Relaxed structures from a DFT study of EtI adsorbed on Co(0001), with a full layer of H in fcc hollows

They can include metastable forms and reference structures, such as a clean host or a free molecule. Learned potentials proposed many of the starting structures, and made any amorphous part.

A slab (C2Co64H21I, net moment 115.7 μB), relaxed in r2SCAN+rVV10 with the first 32 atoms held:
88
Lattice="9.8533 0 0 -4.9267 8.5332 0 0 0 28" pbc="T T F"
Co 0 1.422 5
Co 2.463 1.422 5
Co 4.927 1.422 5
Co 7.39 1.422 5
Co -1.232 3.555 5
Co 1.232 3.555 5
Co 3.695 3.555 5
Co 6.158 3.555 5
Co -2.463 5.689 5
Co 0 5.689 5
Co 2.463 5.689 5
Co 4.927 5.689 5
Co -3.695 7.822 5
Co -1.232 7.822 5
Co 1.232 7.822 5
Co 3.695 7.822 5
Co 1.232 0.711 7.001
Co 3.695 0.711 7.001
Co 6.158 0.711 7.001
Co 8.622 0.711 7.001
Co 0 2.844 7.001
Co 2.463 2.844 7.001
Co 4.927 2.844 7.001
Co 7.39 2.844 7.001
Co -1.232 4.978 7.001
Co 1.232 4.978 7.001
Co 3.695 4.978 7.001
Co 6.158 4.978 7.001
Co -2.463 7.111 7.001
Co 0 7.111 7.001
Co 2.463 7.111 7.001
Co 4.927 7.111 7.001
Co -0.025 1.436 9.053
Co 2.438 1.437 9.052
Co 4.901 1.438 9.054
Co 7.365 1.436 9.053
Co -1.257 3.57 9.052
Co 1.207 3.57 9.053
Co 3.671 3.57 9.054
Co 6.132 3.57 9.054
Co -2.489 5.703 9.055
Co -0.025 5.703 9.054
Co 2.439 5.702 9.054
Co 4.901 5.702 9.054
Co -3.72 7.836 9.052
Co -1.257 7.837 9.055
Co 1.206 7.837 9.052
Co 3.67 7.836 9.053
Co 1.21 0.724 11.031
Co 3.672 0.725 11.037
Co 6.126 0.729 11.032
Co 8.599 0.728 11.03
Co -0.025 2.86 11.031
Co 2.44 2.86 11.034
Co 4.904 2.857 11.038
Co 7.362 2.86 11.036
Co -1.257 4.992 11.036
Co 1.208 4.992 11.036
Co 3.669 4.994 11.039
Co 6.135 4.992 11.037
Co -2.489 7.124 11.036
Co -0.023 7.126 11.039
Co 2.438 7.118 11.03
Co 4.903 7.12 11.034
H 7.353 0.006 11.931
H 9.844 0.004 11.943
H 1.208 2.143 11.95
H 2.442 0.012 11.959
H 4.906 0.012 11.967
H 3.672 2.146 11.964
H 6.142 2.142 11.968
H 8.601 2.16 11.951
H -0.021 4.28 11.957
H 2.44 4.278 11.965
H 4.904 4.279 11.96
H 7.369 4.279 11.964
H -1.253 6.412 11.963
H 1.21 6.411 11.965
H 3.675 6.417 11.965
H 6.137 6.412 11.965
H 1.124 0.732 13.969
H 0.32 3.122 14.172
C 0.763 1.142 14.911
H 1.927 2.927 14.879
I 8.552 0.478 15.01
C 0.874 2.643 14.98
H 1.249 0.635 15.74
H 0.503 3.03 15.929

A slab (C2Co64H21I, net moment 115.7 μB), relaxed in r2SCAN+rVV10 with the first 32 atoms held:
88
Lattice="9.8533 0 0 -4.9267 8.5332 0 0 0 28" pbc="T T F"
Co 0 1.422 5
Co 2.463 1.422 5
Co 4.927 1.422 5
Co 7.39 1.422 5
Co -1.232 3.555 5
Co 1.232 3.555 5
Co 3.695 3.555 5
Co 6.158 3.555 5
Co -2.463 5.689 5
Co 0 5.689 5
Co 2.463 5.689 5
Co 4.927 5.689 5
Co -3.695 7.822 5
Co -1.232 7.822 5
Co 1.232 7.822 5
Co 3.695 7.822 5
Co 1.232 0.711 7.001
Co 3.695 0.711 7.001
Co 6.158 0.711 7.001
Co 8.622 0.711 7.001
Co 0 2.844 7.001
Co 2.463 2.844 7.001
Co 4.927 2.844 7.001
Co 7.39 2.844 7.001
Co -1.232 4.978 7.001
Co 1.232 4.978 7.001
Co 3.695 4.978 7.001
Co 6.158 4.978 7.001
Co -2.463 7.111 7.001
Co 0 7.111 7.001
Co 2.463 7.111 7.001
Co 4.927 7.111 7.001
Co -0.024 1.435 9.054
Co 2.439 1.436 9.052
Co 4.903 1.435 9.053
Co 7.367 1.436 9.054
Co -1.256 3.568 9.053
Co 1.207 3.569 9.055
Co 3.672 3.569 9.054
Co 6.135 3.568 9.053
Co -2.487 5.702 9.052
Co -0.023 5.702 9.052
Co 2.44 5.702 9.054
Co 4.902 5.702 9.052
Co -3.719 7.835 9.053
Co -1.255 7.835 9.053
Co 1.208 7.836 9.052
Co 3.67 7.836 9.054
Co 1.206 0.725 11.038
Co 3.671 0.724 11.032
Co 6.136 0.726 11.035
Co 8.601 0.722 11.038
Co -0.022 2.858 11.037
Co 2.439 2.858 11.035
Co 4.905 2.858 11.036
Co 7.365 2.859 11.038
Co -1.253 4.985 11.033
Co 1.207 4.989 11.037
Co 3.673 4.991 11.04
Co 6.133 4.984 11.029
Co -2.485 7.127 11.029
Co -0.02 7.123 11.031
Co 2.441 7.124 11.036
Co 4.897 7.127 11.032
H -1.241 6.405 11.942
H 6.124 6.405 11.931
H 2.442 0.022 11.956
H 4.906 0.009 11.951
H 7.368 0.012 11.963
H 9.838 0.008 11.968
H 1.212 2.144 11.964
H 3.675 2.147 11.955
H 6.137 2.144 11.967
H 8.601 2.145 11.96
H -0.02 4.277 11.966
H 2.443 4.278 11.963
H 4.906 4.276 11.965
H 7.371 4.282 11.961
H 1.211 6.411 11.96
H 3.676 6.411 11.967
H -0.109 7.138 13.983
H 3.773 0.906 14.158
H 5.395 0.883 14.859
C -0.51 7.523 14.919
C 4.376 0.495 14.969
I -2.498 6.66 15.028
H 0.023 7.078 15.755
H 3.97 0.854 15.914

A slab (C2Co64H21I, net moment 115.7 μB), relaxed in r2SCAN+rVV10 with the first 32 atoms held:
88
Lattice="9.8533 0 0 -4.9267 8.5332 0 0 0 28" pbc="T T F"
Co 0 1.422 5
Co 2.463 1.422 5
Co 4.927 1.422 5
Co 7.39 1.422 5
Co -1.232 3.555 5
Co 1.232 3.555 5
Co 3.695 3.555 5
Co 6.158 3.555 5
Co -2.463 5.689 5
Co 0 5.689 5
Co 2.463 5.689 5
Co 4.927 5.689 5
Co -3.695 7.822 5
Co -1.232 7.822 5
Co 1.232 7.822 5
Co 3.695 7.822 5
Co 1.232 0.711 7.001
Co 3.695 0.711 7.001
Co 6.158 0.711 7.001
Co 8.622 0.711 7.001
Co 0 2.844 7.001
Co 2.463 2.844 7.001
Co 4.927 2.844 7.001
Co 7.39 2.844 7.001
Co -1.232 4.978 7.001
Co 1.232 4.978 7.001
Co 3.695 4.978 7.001
Co 6.158 4.978 7.001
Co -2.463 7.111 7.001
Co 0 7.111 7.001
Co 2.463 7.111 7.001
Co 4.927 7.111 7.001
Co -0.025 1.437 9.052
Co 2.439 1.437 9.054
Co 4.902 1.438 9.054
Co 7.364 1.438 9.052
Co -1.257 3.571 9.052
Co 1.207 3.571 9.051
Co 3.671 3.57 9.054
Co 6.132 3.571 9.054
Co -2.489 5.703 9.054
Co -0.025 5.703 9.054
Co 2.439 5.704 9.055
Co 4.902 5.703 9.054
Co -3.72 7.837 9.054
Co -1.256 7.837 9.053
Co 1.207 7.837 9.054
Co 3.67 7.837 9.051
Co 1.206 0.726 11.031
Co 3.676 0.727 11.033
Co 6.134 0.725 11.036
Co 8.593 0.725 11.03
Co -0.026 2.862 11.029
Co 2.443 2.862 11.035
Co 4.9 2.857 11.038
Co 7.364 2.861 11.032
Co -1.258 4.994 11.036
Co 1.211 4.992 11.036
Co 3.67 4.992 11.038
Co 6.134 4.995 11.04
Co -2.487 7.12 11.035
Co -0.025 7.126 11.038
Co 2.44 7.126 11.037
Co 4.903 7.12 11.033
H 2.456 0.003 11.941
H 9.815 0.006 11.942
H 8.606 2.145 11.949
H 1.209 2.163 11.943
H 4.907 0.013 11.964
H 7.37 0.013 11.963
H 3.668 2.143 11.967
H 6.138 2.145 11.961
H -0.022 4.281 11.954
H 2.443 4.279 11.968
H 4.906 4.28 11.963
H 7.37 4.278 11.965
H -1.253 6.412 11.966
H 1.211 6.412 11.962
H 3.674 6.412 11.963
H 6.139 6.42 11.969
H -0.048 2.933 13.967
H 7.922 1.259 14.211
C -0.27 2.447 14.916
H 7.484 2.82 14.912
I 1.153 0.81 15.007
C 8.159 1.962 15.01
H 0.017 3.099 15.736
H 7.961 1.478 15.966

A slab (C2Co64H21I, net moment 115.7 μB), relaxed in r2SCAN+rVV10 with the first 32 atoms held:
88
Lattice="9.8533 0 0 -4.9267 8.5332 0 0 0 28" pbc="T T F"
Co 0 1.422 5
Co 2.463 1.422 5
Co 4.927 1.422 5
Co 7.39 1.422 5
Co -1.232 3.555 5
Co 1.232 3.555 5
Co 3.695 3.555 5
Co 6.158 3.555 5
Co -2.463 5.689 5
Co 0 5.689 5
Co 2.463 5.689 5
Co 4.927 5.689 5
Co -3.695 7.822 5
Co -1.232 7.822 5
Co 1.232 7.822 5
Co 3.695 7.822 5
Co 1.232 0.711 7.001
Co 3.695 0.711 7.001
Co 6.158 0.711 7.001
Co 8.622 0.711 7.001
Co 0 2.844 7.001
Co 2.463 2.844 7.001
Co 4.927 2.844 7.001
Co 7.39 2.844 7.001
Co -1.232 4.978 7.001
Co 1.232 4.978 7.001
Co 3.695 4.978 7.001
Co 6.158 4.978 7.001
Co -2.463 7.111 7.001
Co 0 7.111 7.001
Co 2.463 7.111 7.001
Co 4.927 7.111 7.001
Co -0.024 1.436 9.053
Co 2.44 1.435 9.054
Co 4.903 1.437 9.054
Co 7.365 1.437 9.054
Co -1.257 3.569 9.054
Co 1.207 3.57 9.051
Co 3.671 3.569 9.053
Co 6.134 3.569 9.054
Co -2.488 5.701 9.054
Co -0.025 5.703 9.055
Co 2.44 5.703 9.054
Co 4.903 5.701 9.053
Co -3.719 7.836 9.052
Co -1.256 7.836 9.052
Co 1.208 7.836 9.055
Co 3.67 7.836 9.051
Co 1.211 0.725 11.027
Co 3.675 0.726 11.034
Co 6.135 0.723 11.037
Co 8.591 0.729 11.031
Co -0.027 2.859 11.037
Co 2.443 2.857 11.031
Co 4.901 2.858 11.038
Co 7.369 2.856 11.037
Co -1.254 4.992 11.035
Co 1.207 4.993 11.033
Co 3.674 4.993 11.034
Co 6.133 4.995 11.04
Co -2.487 7.119 11.035
Co -0.024 7.124 11.038
Co 2.441 7.125 11.04
Co 4.903 7.115 11.028
H 2.456 0.002 11.945
H 9.819 0.003 11.926
H 1.211 2.157 11.947
H 2.443 4.281 11.949
H 4.905 0.011 11.964
H 7.371 0.01 11.966
H 3.673 2.142 11.965
H 6.137 2.146 11.96
H 8.607 2.143 11.969
H -0.018 4.279 11.96
H 4.905 4.277 11.966
H 7.369 4.278 11.96
H -1.252 6.412 11.964
H 1.212 6.411 11.964
H 3.674 6.412 11.965
H 6.14 6.419 11.969
H 0.072 2.813 14.004
H 2.586 3.068 14.158
C 0.615 2.647 14.933
H 1.758 4.446 14.891
I 0.872 0.494 15.011
C 1.937 3.369 14.981
H -0.029 2.873 15.779
H 2.461 3.184 15.918

A slab (C2Co64H21I, net moment 98.7 μB), relaxed in rev-vdW-DF2 with the first 32 atoms held:
88
Lattice="9.8918 0 0 -4.9459 8.5665 0 0 0 28.1092" pbc="T T F"
Co 0 1.428 5.019
Co 2.473 1.428 5.019
Co 4.946 1.428 5.019
Co 7.419 1.428 5.019
Co -1.237 3.569 5.019
Co 1.237 3.569 5.019
Co 3.709 3.569 5.019
Co 6.182 3.569 5.019
Co -2.473 5.711 5.019
Co 0 5.711 5.019
Co 2.473 5.711 5.019
Co 4.946 5.711 5.019
Co -3.709 7.853 5.019
Co -1.237 7.853 5.019
Co 1.237 7.853 5.019
Co 3.709 7.853 5.019
Co 1.237 0.714 7.028
Co 3.709 0.714 7.028
Co 6.182 0.714 7.028
Co 8.656 0.714 7.028
Co 0 2.855 7.028
Co 2.473 2.855 7.028
Co 4.946 2.855 7.028
Co 7.419 2.855 7.028
Co -1.237 4.997 7.028
Co 1.237 4.997 7.028
Co 3.709 4.997 7.028
Co 6.182 4.997 7.028
Co -2.473 7.139 7.028
Co 0 7.139 7.028
Co 2.473 7.139 7.028
Co 4.946 7.139 7.028
Co -0.002 1.428 9.048
Co 2.472 1.429 9.046
Co 4.944 1.429 9.047
Co 7.417 1.428 9.049
Co -1.238 3.571 9.047
Co 1.236 3.57 9.046
Co 3.709 3.57 9.048
Co 6.181 3.57 9.048
Co -2.475 5.712 9.048
Co -0.001 5.712 9.048
Co 2.472 5.711 9.047
Co 4.944 5.711 9.048
Co -3.71 7.853 9.047
Co -1.238 7.853 9.049
Co 1.235 7.853 9.048
Co 3.708 7.853 9.049
Co 1.235 0.714 11.025
Co 3.708 0.716 11.029
Co 6.178 0.715 11.027
Co 8.653 0.716 11.033
Co -0.004 2.857 11.025
Co 2.472 2.857 11.026
Co 4.945 2.856 11.032
Co 7.416 2.858 11.029
Co -1.239 4.998 11.03
Co 1.235 4.999 11.029
Co 3.707 5 11.031
Co 6.18 4.998 11.031
Co -2.475 7.139 11.03
Co -0.002 7.14 11.031
Co 2.469 7.138 11.027
Co 4.945 7.138 11.027
H 2.467 0.004 11.949
H 1.229 2.143 11.94
H -0.005 4.286 11.949
H -4.94 8.564 11.944
H 2.454 8.563 11.943
H 4.941 0.004 11.954
H 3.702 2.145 11.954
H 6.181 2.142 11.954
H -1.24 2.157 11.95
H 2.466 4.285 11.953
H 4.941 4.286 11.954
H 7.414 4.286 11.954
H -1.242 6.427 11.954
H 1.232 6.426 11.954
H 3.704 6.432 11.953
H 6.177 6.428 11.954
H 1.207 0.767 13.987
H 0.416 3.172 14.217
C 0.837 1.168 14.938
H 2.022 2.953 14.95
I 8.651 0.509 15.012
C 0.958 2.672 15.031
H 1.317 0.642 15.771
H 0.574 3.052 15.988

A slab (C2Co64H21I, net moment 100.5 μB), relaxed in vdW-DF2 with the first 32 atoms held:
88
Lattice="10.2031 0 0 -5.1016 8.8362 0 0 0 28.994" pbc="T T F"
Co 0 1.472 5.178
Co 2.55 1.472 5.178
Co 5.102 1.472 5.178
Co 7.652 1.472 5.178
Co -1.276 3.681 5.178
Co 1.276 3.681 5.178
Co 3.826 3.681 5.178
Co 6.377 3.681 5.178
Co -2.55 5.891 5.178
Co 0 5.891 5.178
Co 2.55 5.891 5.178
Co 5.102 5.891 5.178
Co -3.826 8.1 5.178
Co -1.276 8.1 5.178
Co 1.276 8.1 5.178
Co 3.826 8.1 5.178
Co 1.276 0.736 7.25
Co 3.826 0.736 7.25
Co 6.377 0.736 7.25
Co 8.928 0.736 7.25
Co 0 2.945 7.25
Co 2.55 2.945 7.25
Co 5.102 2.945 7.25
Co 7.652 2.945 7.25
Co -1.276 5.155 7.25
Co 1.276 5.155 7.25
Co 3.826 5.155 7.25
Co 6.377 5.155 7.25
Co -2.55 7.363 7.25
Co 0 7.363 7.25
Co 2.55 7.363 7.25
Co 5.102 7.363 7.25
Co -0.003 1.474 9.331
Co 2.549 1.474 9.33
Co 5.098 1.475 9.333
Co 7.649 1.474 9.333
Co -1.279 3.684 9.332
Co 1.273 3.684 9.331
Co 3.824 3.684 9.333
Co 6.374 3.683 9.333
Co -2.554 5.892 9.334
Co -0.003 5.892 9.334
Co 2.548 5.892 9.333
Co 5.099 5.891 9.333
Co -3.828 8.1 9.331
Co -1.278 8.101 9.334
Co 1.272 8.101 9.333
Co 3.823 8.101 9.333
Co 1.272 0.737 11.372
Co 3.822 0.739 11.38
Co 6.37 0.739 11.378
Co 8.923 0.74 11.378
Co -0.006 2.949 11.372
Co 2.548 2.949 11.376
Co 5.098 2.947 11.382
Co 7.647 2.949 11.379
Co -1.28 5.157 11.38
Co 1.272 5.157 11.379
Co 3.821 5.158 11.382
Co 6.373 5.157 11.381
Co -2.556 7.365 11.38
Co -0.004 7.366 11.381
Co 2.545 7.364 11.378
Co 5.098 7.363 11.377
H 0.001 0.002 12.259
H 2.54 0.006 12.271
H 5.093 0.005 12.274
H 7.636 0.001 12.261
H -1.281 2.222 12.265
H 1.265 2.211 12.258
H 3.816 2.214 12.274
H 6.371 2.212 12.273
H -0.008 4.421 12.27
H 2.541 4.421 12.273
H 5.093 4.423 12.273
H 7.645 4.423 12.273
H -1.284 6.631 12.273
H 1.267 6.631 12.274
H 3.818 6.634 12.272
H 6.369 6.632 12.273
H 1.25 0.833 14.48
H 0.43 3.238 14.657
C 0.903 1.255 15.419
H 2.046 3.068 15.355
C 0.995 2.773 15.467
I 8.991 0.535 15.562
H 1.395 0.767 16.254
H 0.629 3.168 16.416
